Relaxed structures from a DFT study of interstitial H near the interface of pseudomorphic Al0.25Ga0.75N on GaN(0001)

They can include metastable forms and reference structures, such as a clean host or a free molecule. Learned potentials proposed many of the starting structures, and made any amorphous part.

A periodic cell (Al20Ga140HN160, charge -1), relaxed in r2SCAN:
321
Lattice="12.7344 0 0 0 11.0283 0 0 0 25.7721" pbc="T T T"
N 0 1.841 0.704
N 3.185 1.838 0.661
N 6.367 1.84 0.707
N 9.55 1.838 0.661
N 1.591 4.595 0.705
N 4.778 4.595 0.706
N 7.957 4.595 0.706
N 11.144 4.595 0.705
N 0 7.353 0.66
N 3.184 7.355 0.706
N 6.367 7.354 0.661
N 9.55 7.355 0.706
N 1.594 10.109 0.705
N 4.775 10.109 0.707
N 7.96 10.109 0.707
N 11.141 10.109 0.705
Ga 1.597 0.923 1.332
Ga 4.771 0.922 1.335
Ga 7.964 0.922 1.335
Ga 11.137 0.923 1.332
Ga 0 3.677 1.343
Ga 3.184 3.671 1.333
Ga 6.367 3.676 1.345
Ga 9.55 3.671 1.333
Ga 1.587 6.437 1.332
Ga 4.781 6.437 1.334
Ga 7.953 6.437 1.334
Ga 11.147 6.437 1.332
Ga 0 9.186 1.333
Ga 3.184 9.191 1.345
Ga 6.367 9.185 1.337
Ga 9.55 9.191 1.345
N 1.594 0.921 3.283
N 4.775 0.919 3.287
N 7.96 0.919 3.287
N 11.14 0.921 3.283
N 0 3.676 3.29
N 3.185 3.674 3.285
N 6.367 3.675 3.293
N 9.549 3.674 3.285
N 1.591 6.436 3.284
N 4.778 6.436 3.286
N 7.956 6.436 3.286
N 11.143 6.436 3.284
N 0 9.192 3.286
N 3.185 9.191 3.293
N 6.367 9.188 3.29
N 9.55 9.191 3.293
Ga 0 1.837 3.926
Ga 3.184 1.837 3.93
Ga 6.367 1.837 3.931
Ga 9.551 1.837 3.93
Ga 1.593 4.596 3.924
Ga 4.776 4.598 3.927
Ga 7.958 4.598 3.927
Ga 11.141 4.596 3.924
Ga 0 7.354 3.928
Ga 3.185 7.353 3.928
Ga 6.367 7.352 3.937
Ga 9.55 7.353 3.928
Ga 1.593 10.112 3.928
Ga 4.776 10.109 3.933
Ga 7.958 10.109 3.933
Ga 11.142 10.112 3.928
N 0 1.836 5.874
N 3.185 1.834 5.877
N 6.367 1.837 5.882
N 9.55 1.834 5.877
N 1.595 4.595 5.871
N 4.779 4.599 5.876
N 7.955 4.599 5.876
N 11.14 4.595 5.871
N 0 7.357 5.874
N 3.186 7.354 5.877
N 6.367 7.351 5.887
N 9.548 7.354 5.877
N 1.596 10.114 5.877
N 4.776 10.107 5.885
N 7.959 10.107 5.885
N 11.138 10.114 5.877
Ga 1.59 0.923 6.528
Ga 4.775 0.917 6.526
Ga 7.959 0.917 6.526
Ga 11.145 0.923 6.528
Ga 0 3.676 6.514
Ga 3.189 3.674 6.511
Ga 6.367 3.677 6.524
Ga 9.545 3.674 6.511
Ga 1.593 6.435 6.515
Ga 4.772 6.434 6.531
Ga 7.962 6.434 6.531
Ga 11.141 6.435 6.515
Ga 0 9.2 6.513
Ga 3.182 9.189 6.531
Ga 6.367 9.189 6.53
Ga 9.553 9.189 6.531
N 3.2 3.668 8.449
N 9.534 3.668 8.449
N 1.589 0.93 8.477
N 4.777 0.912 8.476
N 7.957 0.912 8.476
N 11.145 0.93 8.477
N 0 3.68 8.455
N 6.367 3.673 8.475
N 1.59 6.435 8.455
N 4.77 6.435 8.481
N 7.964 6.435 8.481
N 11.143 6.435 8.455
N 0 9.215 8.451
N 3.179 9.187 8.483
N 6.367 9.186 8.479
N 9.555 9.187 8.483
Ga 3.186 1.84 9.114
Ga 6.367 1.833 9.119
Ga 9.548 1.839 9.114
Ga 0 1.858 9.14
Ga 1.606 4.589 9.088
Ga 4.774 4.594 9.117
Ga 7.96 4.594 9.117
Ga 11.128 4.59 9.088
Ga 3.167 7.343 9.142
Ga 6.367 7.347 9.123
Ga 9.567 7.343 9.142
Ga 0 7.372 9.087
Ga 1.588 10.12 9.12
Ga 4.774 10.102 9.123
Ga 7.96 10.102 9.123
Ga 11.146 10.12 9.12
N 1.669 4.555 11.001
N 11.066 4.555 11.001
N 0 7.446 10.997
N 3.199 1.827 11.064
N 6.367 1.827 11.073
N 9.536 1.827 11.064
N 0 1.882 11.09
N 4.788 4.595 11.069
N 7.946 4.595 11.069
N 3.149 7.331 11.091
N 6.367 7.344 11.072
N 9.585 7.331 11.091
N 1.597 10.139 11.073
N 4.776 10.096 11.076
N 7.958 10.096 11.076
N 11.138 10.139 11.073
Ga 1.585 0.949 11.711
Ga 4.774 0.906 11.71
Ga 7.96 0.906 11.71
Ga 11.149 0.949 11.711
Ga 3.202 3.666 11.697
Ga 6.367 3.674 11.7
Ga 9.532 3.666 11.697
Ga 0 3.802 11.731
Ga 1.481 6.376 11.742
Ga 4.756 6.435 11.711
Ga 7.977 6.435 11.711
Ga 11.252 6.376 11.741
Ga 0 9.219 11.696
Ga 3.168 9.174 11.7
Ga 6.367 9.177 11.713
Ga 9.566 9.174 11.7
H 0 5.518 12.357
N 1.627 0.93 13.677
N 4.746 0.94 13.674
N 7.988 0.94 13.674
N 11.107 0.93 13.677
N 0 3.63 13.704
N 3.182 3.642 13.668
N 9.552 3.642 13.668
N 6.367 3.677 13.65
N 1.602 6.477 13.732
N 4.814 6.452 13.675
N 7.921 6.452 13.675
N 11.133 6.477 13.731
N 0 9.153 13.668
N 3.191 9.196 13.652
N 6.367 9.156 13.676
N 9.543 9.196 13.652
Ga 0 1.817 14.301
Al 3.181 1.841 14.271
Ga 6.367 1.842 14.284
Al 9.554 1.841 14.271
Ga 1.583 4.602 14.287
Ga 4.772 4.597 14.282
Ga 7.963 4.597 14.282
Ga 11.152 4.602 14.287
Al 0 7.346 14.28
Ga 3.202 7.362 14.301
Al 6.367 7.351 14.273
Ga 9.533 7.362 14.301
Ga 1.594 10.104 14.282
Ga 4.776 10.114 14.285
Ga 7.959 10.114 14.285
Ga 11.14 10.104 14.282
N 3.184 1.839 16.171
N 9.55 1.839 16.171
N 6.367 1.877 16.246
N 4.807 4.579 16.246
N 7.928 4.579 16.246
N 0 7.356 16.183
N 6.367 7.354 16.173
N 1.625 10.089 16.248
N 4.746 10.095 16.248
N 7.988 10.096 16.248
N 11.109 10.089 16.248
N 0 1.861 16.265
N 1.563 4.577 16.256
N 11.171 4.577 16.256
N 3.196 7.395 16.266
N 9.538 7.395 16.266
Ga 1.6 0.919 16.849
Ga 4.77 0.926 16.844
Ga 7.965 0.926 16.844
Ga 11.134 0.919 16.849
Al 0 3.673 16.838
Ga 3.183 3.671 16.845
Al 6.367 3.679 16.84
Ga 9.551 3.671 16.845
Ga 1.59 6.44 16.841
Ga 11.144 6.44 16.841
Ga 0 9.185 16.846
Al 3.186 9.194 16.847
Ga 6.367 9.185 16.845
Al 9.548 9.194 16.847
Ga 4.785 6.438 16.85
Ga 7.95 6.437 16.85
N 0 3.676 18.737
N 6.367 3.677 18.736
N 3.184 9.194 18.742
N 9.55 9.194 18.742
N 1.628 0.938 18.811
N 4.743 0.94 18.806
N 7.991 0.94 18.806
N 11.107 0.938 18.811
N 3.185 3.638 18.808
N 9.549 3.638 18.808
N 1.56 6.454 18.807
N 4.811 6.452 18.811
N 7.924 6.452 18.811
N 11.174 6.454 18.807
N 0 9.155 18.809
N 6.367 9.153 18.807
Ga 0 1.845 19.404
Al 3.185 1.839 19.407
Ga 6.367 1.846 19.405
Al 9.55 1.839 19.407
Ga 1.586 4.593 19.403
Ga 4.781 4.592 19.407
Ga 7.953 4.592 19.407
Ga 11.148 4.594 19.403
Al 0 7.353 19.403
Ga 3.184 7.36 19.405
Al 6.367 7.353 19.409
Ga 9.551 7.36 19.405
Ga 1.597 10.107 19.409
Ga 4.771 10.108 19.407
Ga 7.963 10.108 19.407
Ga 11.137 10.107 19.409
N 3.185 1.839 21.298
N 9.55 1.839 21.297
N 0 7.353 21.296
N 6.367 7.354 21.299
N 0 1.877 21.366
N 6.367 1.877 21.366
N 1.559 4.577 21.365
N 4.809 4.577 21.368
N 7.926 4.577 21.368
N 11.175 4.577 21.365
N 3.184 7.392 21.367
N 9.55 7.392 21.367
N 1.625 10.091 21.369
N 4.743 10.092 21.368
N 7.991 10.092 21.368
N 11.11 10.091 21.369
Ga 1.598 0.924 21.967
Ga 4.769 0.924 21.968
Ga 7.965 0.924 21.968
Ga 11.136 0.924 21.967
Al 0 3.677 21.967
Ga 3.183 3.67 21.967
Al 6.367 3.677 21.97
Ga 9.551 3.67 21.967
Ga 1.586 6.438 21.966
Ga 4.782 6.438 21.968
Ga 7.953 6.438 21.968
Ga 11.149 6.438 21.966
Ga 0 9.183 21.968
Al 3.184 9.191 21.969
Ga 6.367 9.184 21.969
Al 9.55 9.191 21.969
N 1.627 0.94 23.925
N 4.741 0.94 23.925
N 7.994 0.94 23.925
N 11.107 0.94 23.924
N 3.184 3.636 23.924
N 9.55 3.636 23.924
N 0 3.677 23.86
N 6.367 3.676 23.863
N 1.557 6.454 23.924
N 4.811 6.454 23.925
N 7.924 6.454 23.925
N 11.178 6.454 23.924
N 0 9.15 23.925
N 3.184 9.191 23.862
N 6.367 9.151 23.926
N 9.55 9.191 23.862
Ga 0 1.843 24.526
Al 3.184 1.839 24.536
Ga 6.367 1.843 24.528
Al 9.551 1.839 24.536
Ga 1.588 4.594 24.526
Ga 4.779 4.594 24.527
Ga 7.955 4.594 24.527
Ga 11.146 4.594 24.526
Al 0 7.353 24.535
Ga 3.184 7.357 24.527
Al 6.367 7.353 24.536
Ga 9.551 7.357 24.527
Ga 1.596 10.108 24.526
Ga 4.772 10.108 24.528
Ga 7.963 10.108 24.528
Ga 11.139 10.108 24.526

A periodic cell (Al20Ga140HN160, charge -1), relaxed in r2SCAN:
321
Lattice="12.7344 0 0 0 11.0283 0 0 0 25.7721" pbc="T T T"
N 3.181 1.839 0.658
N 6.365 1.841 0.706
N 9.546 1.839 0.66
N 12.73 1.841 0.704
N 1.587 4.597 0.703
N 4.776 4.597 0.705
N 7.954 4.598 0.706
N 11.139 4.597 0.705
N 3.181 7.356 0.703
N 6.365 7.356 0.662
N 9.546 7.358 0.708
N 12.731 7.354 0.658
N 1.59 10.108 0.706
N 4.771 10.11 0.706
N 7.957 10.112 0.71
N 11.137 10.11 0.706
Ga 1.594 0.923 1.333
Ga 4.768 0.923 1.336
Ga 7.961 0.925 1.342
Ga 11.133 0.923 1.336
Ga 3.181 3.672 1.332
Ga 6.365 3.677 1.347
Ga 9.546 3.671 1.335
Ga 12.73 3.678 1.343
Ga 1.583 6.439 1.333
Ga 4.777 6.44 1.335
Ga 7.95 6.439 1.339
Ga 11.144 6.441 1.335
Ga 3.182 9.191 1.348
Ga 6.364 9.188 1.341
Ga 12.729 9.185 1.336
Ga 9.547 9.194 1.353
N 1.59 0.918 3.28
N 4.773 0.92 3.285
N 7.957 0.924 3.294
N 11.135 0.92 3.285
N 3.183 3.677 3.279
N 6.368 3.675 3.291
N 9.543 3.673 3.284
N 12.728 3.679 3.287
N 1.587 6.438 3.282
N 4.775 6.441 3.284
N 7.954 6.438 3.29
N 11.14 6.441 3.284
N 3.185 9.188 3.293
N 6.364 9.193 3.293
N 9.547 9.195 3.3
N 12.726 9.186 3.285
Ga 3.181 1.839 3.927
Ga 6.362 1.839 3.939
Ga 9.55 1.839 3.942
Ga 12.73 1.838 3.924
Ga 1.589 4.598 3.923
Ga 4.777 4.601 3.92
Ga 7.957 4.598 3.933
Ga 11.133 4.601 3.919
Ga 3.179 7.35 3.936
Ga 6.364 7.357 3.938
Ga 9.548 7.356 3.935
Ga 12.733 7.351 3.94
Ga 1.588 10.103 3.922
Ga 4.771 10.114 3.939
Ga 7.955 10.114 3.938
Ga 11.142 10.114 3.939
N 3.18 1.839 5.866
N 6.359 1.839 5.891
N 9.553 1.839 5.892
N 12.733 1.839 5.864
N 1.589 4.594 5.862
N 4.789 4.607 5.859
N 7.956 4.601 5.883
N 11.122 4.607 5.858
N 0 7.344 5.888
N 3.178 7.344 5.886
N 6.366 7.362 5.888
N 9.547 7.362 5.886
N 1.589 10.088 5.861
N 4.769 10.116 5.891
N 7.956 10.117 5.889
N 11.144 10.116 5.891
Ga 1.589 0.902 6.498
Ga 7.956 0.927 6.534
Ga 3.194 3.685 6.497
Ga 6.364 3.68 6.526
Ga 9.548 3.681 6.526
Ga 12.718 3.685 6.496
Ga 1.589 6.413 6.549
Ga 4.774 6.434 6.526
Ga 7.956 6.439 6.528
Ga 11.137 6.434 6.526
Ga 0 9.184 6.529
Ga 3.178 9.183 6.529
Ga 6.362 9.201 6.532
Ga 9.551 9.2 6.532
Ga 4.756 0.929 6.551
Ga 11.157 0.929 6.551
N 1.589 0.831 8.409
N 3.255 3.718 8.408
N 12.657 3.719 8.409
N 4.738 0.94 8.499
N 7.956 0.93 8.486
N 11.175 0.94 8.499
N 6.379 3.68 8.479
N 9.533 3.68 8.477
N 1.589 6.388 8.498
N 4.787 6.446 8.477
N 7.956 6.444 8.481
N 11.125 6.447 8.477
N 3.188 9.164 8.482
N 6.363 9.207 8.484
N 9.55 9.207 8.486
N 12.725 9.165 8.48
Ga 6.344 1.839 9.117
Ga 9.569 1.84 9.115
Ga 0.105 1.899 9.149
Ga 3.074 1.899 9.147
Ga 1.59 4.47 9.149
Ga 4.789 4.607 9.102
Ga 7.957 4.6 9.117
Ga 11.121 4.607 9.103
Ga 0.006 7.326 9.116
Ga 3.172 7.325 9.118
Ga 6.365 7.368 9.115
Ga 9.548 7.367 9.117
Ga 1.588 10.083 9.102
Ga 4.758 10.129 9.117
Ga 7.955 10.123 9.119
Ga 11.156 10.129 9.117
H 1.587 2.758 9.778
N 3.223 1.816 11.127
N 6.372 1.837 11.078
N 9.542 1.84 11.073
N 12.691 1.813 11.133
N 1.592 4.646 11.132
N 4.769 4.597 11.07
N 7.959 4.598 11.077
N 11.14 4.597 11.07
N 9.547 7.349 11.076
N 3.185 7.36 11.08
N 6.366 7.351 11.071
N 12.728 7.362 11.074
N 1.587 10.115 11.07
N 4.783 10.107 11.078
N 7.954 10.112 11.079
N 11.134 10.107 11.078
Ga 1.591 0.933 11.712
Ga 4.791 0.912 11.727
Ga 7.958 0.924 11.71
Ga 11.119 0.912 11.727
Ga 0.007 3.672 11.701
Ga 3.171 3.671 11.712
Ga 6.36 3.677 11.697
Ga 9.552 3.675 11.707
Ga 4.771 6.433 11.707
Ga 7.955 6.433 11.709
Ga 11.145 6.433 11.707
Ga 1.588 6.459 11.727
Ga 3.182 9.2 11.696
Ga 6.365 9.186 11.71
Ga 9.547 9.188 11.699
Ga 12.73 9.198 11.707
N 1.62 0.937 13.685
N 4.753 0.933 13.694
N 7.987 0.938 13.677
N 11.097 0.933 13.695
N 3.183 3.644 13.685
N 9.548 3.642 13.675
N 6.364 3.678 13.651
N 12.729 3.68 13.661
N 1.558 6.467 13.695
N 4.804 6.454 13.675
N 7.925 6.451 13.674
N 11.171 6.454 13.675
N 3.183 9.196 13.652
N 6.366 9.153 13.676
N 9.546 9.189 13.652
N 12.729 9.159 13.676
Al 3.184 1.838 14.271
Ga 6.368 1.841 14.291
Al 9.545 1.84 14.28
Ga 12.728 1.838 14.282
Ga 1.589 4.602 14.281
Ga 4.772 4.597 14.286
Ga 7.956 4.596 14.284
Ga 11.14 4.597 14.286
Ga 3.183 7.36 14.289
Al 6.365 7.352 14.273
Ga 9.548 7.353 14.284
Al 12.73 7.359 14.278
Ga 1.589 10.112 14.286
Ga 4.775 10.108 14.291
Ga 7.956 10.111 14.285
Ga 11.137 10.108 14.291
N 3.182 1.84 16.172
N 9.545 1.842 16.177
N 12.73 1.875 16.247
N 1.558 4.581 16.247
N 4.805 4.58 16.248
N 7.925 4.58 16.246
N 11.169 4.58 16.248
N 6.365 7.354 16.171
N 9.547 7.39 16.246
N 12.728 7.356 16.175
N 1.62 10.092 16.249
N 7.987 10.094 16.247
N 6.366 1.878 16.252
N 3.183 7.392 16.251
N 4.742 10.091 16.252
N 11.107 10.091 16.252
Ga 1.594 0.925 16.843
Ga 4.767 0.925 16.845
Ga 7.962 0.924 16.849
Ga 11.133 0.925 16.844
Ga 3.18 3.672 16.842
Al 6.364 3.679 16.844
Ga 9.547 3.673 16.847
Al 12.731 3.678 16.839
Ga 1.583 6.439 16.843
Ga 4.779 6.439 16.846
Ga 7.95 6.438 16.845
Ga 11.144 6.439 16.847
Al 3.18 9.193 16.845
Ga 6.365 9.184 16.847
Al 9.547 9.191 16.843
Ga 12.731 9.186 16.848
N 6.364 3.679 18.737
N 12.73 3.679 18.735
N 3.18 9.193 18.738
N 9.547 9.192 18.737
N 1.622 0.941 18.804
N 4.739 0.94 18.805
N 7.989 0.94 18.808
N 11.106 0.94 18.805
N 3.181 3.64 18.804
N 9.547 3.64 18.807
N 1.555 6.455 18.805
N 4.806 6.455 18.806
N 7.923 6.454 18.805
N 11.172 6.455 18.806
N 6.364 9.153 18.806
N 12.731 9.155 18.808
Al 3.18 1.84 19.404
Ga 6.364 1.847 19.407
Al 9.548 1.84 19.406
Ga 12.731 1.847 19.405
Ga 1.583 4.594 19.404
Ga 4.777 4.594 19.406
Ga 7.95 4.594 19.408
Ga 11.145 4.594 19.406
Ga 3.18 7.361 19.406
Al 6.364 7.354 19.407
Ga 9.547 7.361 19.408
Al 12.731 7.354 19.406
Ga 1.594 10.109 19.407
Ga 4.767 10.108 19.407
Ga 7.961 10.108 19.408
Ga 11.133 10.108 19.407
N 3.181 1.84 21.294
N 9.547 1.84 21.296
N 6.364 7.354 21.296
N 12.731 7.354 21.295
N 6.364 1.878 21.365
N 12.731 1.878 21.364
N 1.555 4.578 21.364
N 4.805 4.578 21.365
N 7.923 4.579 21.366
N 11.172 4.578 21.365
N 3.181 7.392 21.365
N 9.547 7.393 21.366
N 1.622 10.093 21.365
N 4.74 10.092 21.365
N 7.989 10.092 21.366
N 11.106 10.092 21.365
Ga 1.595 0.925 21.968
Ga 4.766 0.925 21.968
Ga 7.962 0.925 21.969
Ga 11.133 0.925 21.968
Ga 3.18 3.671 21.968
Al 6.364 3.678 21.97
Ga 9.547 3.671 21.969
Al 12.731 3.678 21.969
Ga 1.582 6.439 21.967
Ga 4.779 6.439 21.969
Ga 7.949 6.439 21.97
Ga 11.145 6.439 21.969
Al 3.18 9.193 21.969
Ga 6.364 9.185 21.97
Al 9.547 9.193 21.971
Ga 12.731 9.185 21.968
N 1.623 0.941 23.923
N 4.738 0.941 23.923
N 7.99 0.941 23.924
N 11.104 0.941 23.923
N 3.18 3.638 23.923
N 9.547 3.638 23.924
N 6.364 3.678 23.861
N 12.73 3.678 23.86
N 1.553 6.456 23.922
N 4.808 6.456 23.924
N 7.921 6.456 23.925
N 11.173 6.456 23.924
N 3.18 9.193 23.86
N 6.364 9.152 23.925
N 9.546 9.193 23.862
N 12.73 9.152 23.923
Al 3.181 1.84 24.536
Ga 6.364 1.844 24.529
Al 9.547 1.84 24.538
Ga 12.731 1.844 24.528
Ga 1.585 4.595 24.527
Ga 4.777 4.595 24.529
Ga 7.952 4.596 24.529
Ga 11.142 4.595 24.529
Ga 3.18 7.359 24.527
Al 6.364 7.355 24.539
Ga 9.547 7.36 24.531
Al 12.731 7.354 24.536
Ga 1.592 10.108 24.529
Ga 4.768 10.109 24.529
Ga 7.959 10.11 24.532
Ga 11.135 10.109 24.529

A periodic cell (Al20Ga140HN160, charge -1), relaxed in r2SCAN:
321
Lattice="12.7344 0 0 0 11.0283 0 0 0 25.7721" pbc="T T T"
N 0.003 1.841 0.706
N 3.187 1.839 0.662
N 6.368 1.841 0.708
N 9.552 1.839 0.66
N 1.594 4.597 0.707
N 4.779 4.598 0.708
N 7.957 4.597 0.707
N 11.146 4.597 0.705
N 0.002 7.354 0.66
N 3.187 7.358 0.71
N 6.368 7.356 0.664
N 9.553 7.356 0.705
N 1.596 10.11 0.708
N 4.776 10.112 0.712
N 7.962 10.11 0.708
N 11.143 10.108 0.708
Ga 1.6 0.923 1.338
Ga 4.772 0.925 1.343
Ga 7.965 0.923 1.338
Ga 11.139 0.923 1.335
Ga 0.002 3.678 1.345
Ga 3.187 3.671 1.337
Ga 6.367 3.677 1.349
Ga 9.552 3.672 1.334
Ga 1.589 6.441 1.337
Ga 4.782 6.439 1.34
Ga 7.955 6.44 1.337
Ga 11.15 6.439 1.335
Ga 0.004 9.185 1.338
Ga 6.369 9.188 1.343
Ga 9.551 9.191 1.349
Ga 3.185 9.194 1.354
N 1.598 0.921 3.287
N 4.776 0.924 3.295
N 7.96 0.921 3.287
N 11.143 0.918 3.282
N 0.004 3.679 3.288
N 3.189 3.673 3.286
N 6.365 3.675 3.293
N 9.55 3.677 3.281
N 1.593 6.441 3.285
N 4.779 6.438 3.292
N 7.958 6.441 3.286
N 11.146 6.438 3.284
N 0.007 9.186 3.287
N 3.186 9.195 3.302
N 6.369 9.193 3.295
N 9.548 9.188 3.295
Ga 0.003 1.838 3.925
Ga 3.183 1.839 3.944
Ga 6.372 1.839 3.941
Ga 9.552 1.839 3.929
Ga 1.601 4.601 3.921
Ga 4.777 4.598 3.935
Ga 7.956 4.601 3.921
Ga 11.144 4.598 3.924
Ga 0 7.351 3.941
Ga 3.185 7.356 3.937
Ga 6.37 7.357 3.94
Ga 9.555 7.35 3.938
Ga 1.591 10.114 3.941
Ga 4.778 10.114 3.94
Ga 7.962 10.114 3.941
Ga 11.145 10.103 3.923
N 0.001 1.839 5.866
N 3.181 1.839 5.894
N 6.374 1.839 5.892
N 9.554 1.839 5.868
N 1.612 4.607 5.86
N 4.777 4.601 5.885
N 7.945 4.607 5.861
N 11.144 4.594 5.864
N 0 7.344 5.89
N 9.556 7.344 5.888
N 3.187 7.362 5.887
N 6.368 7.362 5.889
N 1.589 10.116 5.892
N 4.778 10.117 5.891
N 7.965 10.116 5.892
N 11.145 10.088 5.862
Ga 4.778 0.927 6.536
Ga 11.145 0.902 6.5
Ga 0.016 3.685 6.498
Ga 3.186 3.681 6.527
Ga 6.369 3.681 6.527
Ga 9.54 3.685 6.499
Ga 1.597 6.435 6.527
Ga 4.777 6.44 6.529
Ga 7.959 6.435 6.527
Ga 0 9.184 6.531
Ga 3.183 9.2 6.533
Ga 6.372 9.201 6.534
Ga 9.555 9.183 6.53
Ga 1.577 0.93 6.552
Ga 7.977 0.93 6.552
Ga 11.144 6.414 6.551
N 11.145 0.831 8.412
N 0.077 3.72 8.411
N 9.479 3.719 8.41
N 1.559 0.94 8.5
N 4.778 0.93 8.487
N 7.996 0.94 8.501
N 3.201 3.68 8.479
N 6.355 3.68 8.481
N 1.609 6.447 8.479
N 4.777 6.444 8.483
N 7.947 6.447 8.479
N 11.145 6.388 8.5
N 0.009 9.165 8.482
N 3.184 9.207 8.488
N 6.371 9.207 8.485
N 9.546 9.165 8.484
Ga 3.165 1.84 9.117
Ga 6.39 1.839 9.119
Ga 9.661 1.9 9.15
Ga 1.613 4.607 9.104
Ga 4.777 4.601 9.119
Ga 7.944 4.607 9.104
Ga 9.562 7.325 9.12
Ga 12.728 7.326 9.117
Ga 3.186 7.367 9.119
Ga 6.369 7.368 9.117
Ga 1.577 10.13 9.119
Ga 4.779 10.124 9.121
Ga 7.975 10.129 9.119
Ga 11.146 10.083 9.104
Ga 12.629 1.899 9.151
Ga 11.144 4.471 9.151
H 11.147 2.759 9.781
N 0.044 1.813 11.134
N 3.192 1.84 11.075
N 6.362 1.838 11.08
N 9.511 1.816 11.129
N 1.594 4.597 11.072
N 4.775 4.598 11.079
N 7.965 4.598 11.071
N 11.142 4.647 11.134
N 3.187 7.349 11.078
N 0.006 7.363 11.076
N 6.368 7.352 11.073
N 9.549 7.36 11.081
N 1.6 10.107 11.08
N 4.78 10.112 11.081
N 7.951 10.107 11.08
N 11.147 10.116 11.072
Ga 1.615 0.912 11.729
Ga 4.776 0.924 11.711
Ga 7.943 0.912 11.729
Ga 11.143 0.933 11.713
Ga 3.181 3.675 11.709
Ga 6.373 3.677 11.698
Ga 9.562 3.671 11.714
Ga 12.726 3.672 11.703
Ga 1.588 6.433 11.709
Ga 4.779 6.433 11.711
Ga 7.963 6.433 11.709
Ga 11.146 6.46 11.729
Ga 0.003 9.198 11.709
Ga 3.186 9.188 11.701
Ga 6.368 9.186 11.712
Ga 9.551 9.2 11.698
N 1.637 0.933 13.697
N 4.746 0.938 13.679
N 7.98 0.933 13.696
N 11.114 0.937 13.687
N 3.186 3.642 13.677
N 9.55 3.644 13.687
N 0.004 3.68 13.662
N 6.369 3.678 13.653
N 1.563 6.454 13.677
N 4.808 6.452 13.676
N 7.929 6.453 13.677
N 11.175 6.468 13.697
N 0.004 9.159 13.678
N 3.187 9.19 13.654
N 6.367 9.154 13.678
N 9.551 9.196 13.654
Ga 0.005 1.838 14.284
Al 3.189 1.84 14.282
Ga 6.366 1.841 14.293
Al 9.55 1.838 14.273
Ga 1.593 4.597 14.288
Ga 4.778 4.596 14.285
Ga 7.962 4.597 14.288
Ga 11.144 4.602 14.283
Al 0.004 7.359 14.28
Ga 3.186 7.353 14.287
Al 6.369 7.352 14.275
Ga 9.55 7.36 14.291
Ga 1.597 10.109 14.293
Ga 4.777 10.111 14.287
Ga 7.959 10.108 14.293
Ga 11.144 10.112 14.288
N 3.189 1.842 16.179
N 9.552 1.84 16.174
N 0.004 1.875 16.25
N 4.809 4.58 16.248
N 11.176 4.581 16.249
N 0.005 7.356 16.178
N 3.187 7.39 16.248
N 6.369 7.354 16.173
N 4.747 10.093 16.249
N 6.367 1.878 16.254
N 1.565 4.58 16.25
N 7.928 4.58 16.25
N 9.55 7.392 16.253
N 1.626 10.091 16.254
N 7.991 10.091 16.254
N 11.114 10.092 16.251
Ga 1.6 0.925 16.846
Ga 7.967 0.925 16.847
Ga 11.139 0.925 16.845
Al 0.002 3.678 16.841
Ga 3.186 3.673 16.849
Al 6.369 3.679 16.846
Ga 9.553 3.672 16.845
Ga 1.589 6.439 16.849
Ga 4.784 6.438 16.847
Ga 7.954 6.439 16.849
Ga 11.151 6.439 16.845
Al 3.186 9.191 16.846
Ga 6.368 9.184 16.849
Al 9.553 9.193 16.847
Ga 4.772 0.924 16.851
Ga 0.002 9.186 16.85
N 0.002 3.679 18.737
N 6.369 3.679 18.739
N 3.186 9.192 18.739
N 9.553 9.193 18.74
N 1.628 0.94 18.808
N 4.744 0.939 18.81
N 7.994 0.94 18.808
N 11.111 0.94 18.806
N 3.186 3.641 18.809
N 9.552 3.64 18.806
N 1.561 6.455 18.808
N 4.811 6.454 18.807
N 7.927 6.455 18.808
N 11.178 6.455 18.807
N 0.002 9.155 18.81
N 6.369 9.153 18.808
Ga 0.002 1.847 19.407
Al 3.186 1.84 19.408
Ga 6.37 1.847 19.409
Al 9.553 1.84 19.407
Ga 1.588 4.594 19.409
Ga 4.783 4.595 19.41
Ga 7.956 4.594 19.409
Ga 11.15 4.594 19.407
Al 0.002 7.354 19.408
Ga 3.186 7.361 19.41
Al 6.369 7.354 19.409
Ga 9.553 7.361 19.409
Ga 1.6 10.108 19.409
Ga 4.772 10.107 19.41
Ga 7.966 10.108 19.409
Ga 11.139 10.109 19.409
N 3.186 1.84 21.298
N 9.553 1.84 21.296
N 0.003 7.354 21.297
N 6.369 7.354 21.298
N 0.002 1.878 21.366
N 6.369 1.878 21.367
N 1.561 4.578 21.367
N 4.81 4.579 21.368
N 7.928 4.578 21.367
N 11.178 4.578 21.366
N 3.186 7.393 21.368
N 9.553 7.392 21.367
N 1.627 10.092 21.367
N 4.744 10.092 21.368
N 7.993 10.092 21.367
N 11.111 10.092 21.367
Ga 1.6 0.925 21.971
Ga 4.771 0.925 21.971
Ga 7.967 0.925 21.971
Ga 11.138 0.925 21.97
Al 0.002 3.678 21.971
Ga 3.185 3.671 21.971
Al 6.369 3.678 21.972
Ga 9.553 3.671 21.97
Ga 1.588 6.439 21.971
Ga 4.784 6.439 21.972
Ga 7.954 6.439 21.971
Ga 11.151 6.439 21.969
Ga 0.002 9.185 21.97
Al 3.186 9.193 21.973
Ga 6.369 9.185 21.972
Al 9.553 9.193 21.971
N 1.629 0.941 23.925
N 4.742 0.941 23.926
N 7.995 0.941 23.925
N 11.11 0.941 23.925
N 3.186 3.638 23.926
N 9.552 3.638 23.925
N 0.002 3.678 23.862
N 6.369 3.678 23.863
N 1.56 6.456 23.925
N 4.812 6.456 23.927
N 7.925 6.456 23.926
N 11.18 6.456 23.924
N 0.002 9.152 23.925
N 3.186 9.193 23.864
N 6.368 9.152 23.927
N 9.552 9.193 23.862
Ga 0.002 1.844 24.53
Al 3.186 1.84 24.54
Ga 6.369 1.844 24.531
Al 9.552 1.84 24.538
Ga 1.591 4.595 24.531
Ga 4.781 4.596 24.531
Ga 7.956 4.595 24.531
Ga 11.148 4.595 24.529
Al 0.002 7.354 24.538
Ga 3.186 7.36 24.533
Al 6.369 7.355 24.541
Ga 9.553 7.359 24.529
Ga 1.598 10.109 24.531
Ga 4.774 10.11 24.534
Ga 7.964 10.109 24.531
Ga 11.141 10.108 24.531
